Relaxed crystal structures

ReOF2 (Cc), relaxed in r2SCAN:
{"group": "Cc", "cell": {"a": 9.089, "b": 5.123, "c": 5.523, "beta": 123.36}, "sites": [["Re", "4a", 0, 0.2262, 0], ["O", "4a", 0.0389, 0.0398, 0.755], ["F", "4a", 0.9308, 0.4521, 0.2342], ["F", "4a", 0.7419, 0.1158, 0.7487]]}

ReP2O7 (R-3), relaxed in r2SCAN:
{"group": "R-3", "cell": {"a": 5.003, "c": 18.934}, "sites": [["Re", "3a", 0, 0, 0], ["P", "6c", 0, 0, 0.4173], ["O", "3b", 0, 0, 0.5], ["O", "18f", 0.313, 0.0483, 0.3953]]}

ReP2O7 (R-3), relaxed in r2SCANh:
{"group": "R-3", "cell": {"a": 5.001, "c": 18.865}, "sites": [["Re", "3a", 0, 0, 0], ["P", "6c", 0, 0, 0.4172], ["O", "3b", 0, 0, 0.5], ["O", "18f", 0.3127, 0.0499, 0.3952]]}

ReSiO4 (Cmcm), relaxed in r2SCAN:
{"group": "Cmcm", "cell": {"a": 5.426, "b": 8.151, "c": 6.116}, "sites": [["Re", "4a", 0, 0, 0], ["Si", "4c", 0, 0.3466, 0.25], ["O", "8f", 0, 0.2404, 0.032], ["O", "8g", 0.2475, 0.4699, 0.25]]}

GeReO4 (I41md), relaxed in r2SCAN:
{"group": "I4_1md", "cell": {"a": 6.395, "c": 6.072}, "sites": [["Re", "4a", 0, 0, 0], ["Ge", "4a", 0, 0, 0.5011], ["O", "8b", 0, 0.3112, 0.9899], ["O", "8b", 0, 0.3058, 0.515]]}

BeReO3 (R-3c), relaxed in r2SCAN:
{"group": "R-3c", "cell": {"a": 4.833, "c": 14.244}, "sites": [["Be", "6a", 0, 0, 0.25], ["Re", "6b", 0, 0, 0], ["O", "18e", 0.3218, 0, 0.25]]}

ReSiO4 (I41md), relaxed in r2SCAN:
{"group": "I4_1md", "cell": {"a": 6.252, "c": 5.872}, "sites": [["Re", "4a", 0, 0, 0], ["Si", "4a", 0, 0, 0.502], ["O", "8b", 0, 0.3151, 0.9756], ["O", "8b", 0, 0.3068, 0.5282]]}
